Relaxed point defects in Ca3Zn2As2Se2 (R-3m)

Each is one defect in a periodic cell, named by the atoms that it adds and removes. Nearby atoms may have rearranged, and its site needn't be the most stable one. Unless it was free, the lattice is the bulk crystal's, which may come from another functional.

One Se vacancy (As14Ca21Se13Zn14), relaxed in r2SCAN+rVV10:
62
Lattice="10.3699 -3.5922 0 -18.6658 -3.5922 0 10.3699 -8.3819 -13.7922" pbc="T T T"
Se -6.223 -10.776 -12.079
Se -2.072 -10.775 -12.086
Se 2.071 -10.774 -12.086
Se 6.235 -10.781 -12.09
Se 10.368 -10.78 -12.087
Se 14.505 -10.785 -12.09
Se 18.664 -10.762 -12.091
Ca -8.298 -9.578 -10.369
Ca -4.148 -9.578 -10.369
Ca -0.001 -9.579 -10.368
Ca 4.149 -9.582 -10.372
Ca 8.296 -9.574 -10.372
Ca 12.442 -9.582 -10.369
Ca 16.586 -9.581 -10.373
As -0.003 -11.972 -8.57
As -6.224 -8.379 -8.566
As -2.077 -8.379 -8.568
As 2.074 -8.383 -8.565
As 6.218 -8.382 -8.568
As 10.368 -8.381 -8.57
As 14.516 -8.383 -8.57
Zn -2.077 -10.775 -7.805
Zn 2.071 -10.779 -7.797
Zn -4.15 -7.182 -7.797
Zn -0.001 -7.185 -7.804
Zn 4.144 -7.184 -7.797
Zn 8.291 -7.184 -7.807
Zn 12.442 -7.183 -7.805
Zn -10.365 -8.386 -5.986
Zn -6.212 -8.381 -5.981
Zn -2.068 -8.379 -5.985
Zn 2.075 -8.389 -5.982
Zn 6.22 -8.378 -5.983
Zn 0.003 -4.79 -5.985
Zn 4.148 -4.79 -5.986
As -12.441 -7.186 -5.223
As -8.292 -7.195 -5.212
As -4.138 -7.179 -5.212
As 0.004 -7.184 -5.219
As 4.141 -7.182 -5.212
As 8.299 -7.188 -5.222
As 2.076 -3.593 -5.22
Ca -14.517 -5.987 -3.424
Ca -10.368 -5.986 -3.424
Ca -6.22 -5.988 -3.42
Ca -2.049 -5.974 -3.41
Ca 2.053 -5.974 -3.411
Ca 6.224 -5.989 -3.424
Ca 10.37 -6.015 -3.41
Se -16.597 -4.798 -1.714
Se -12.44 -4.782 -1.715
Se -8.297 -4.781 -1.714
Se -4.139 -4.792 -1.713
Se 4.142 -4.79 -1.716
Se 8.3 -4.796 -1.714
Ca -8.297 -7.182 -0.002
Ca -14.52 -3.595 -0.001
Ca -10.37 -3.569 -0.016
Ca -6.219 -3.592 -0.001
Ca -2.055 -3.603 -0.016
Ca 2.054 -3.604 -0.016
Ca 6.222 -3.592 -0.005
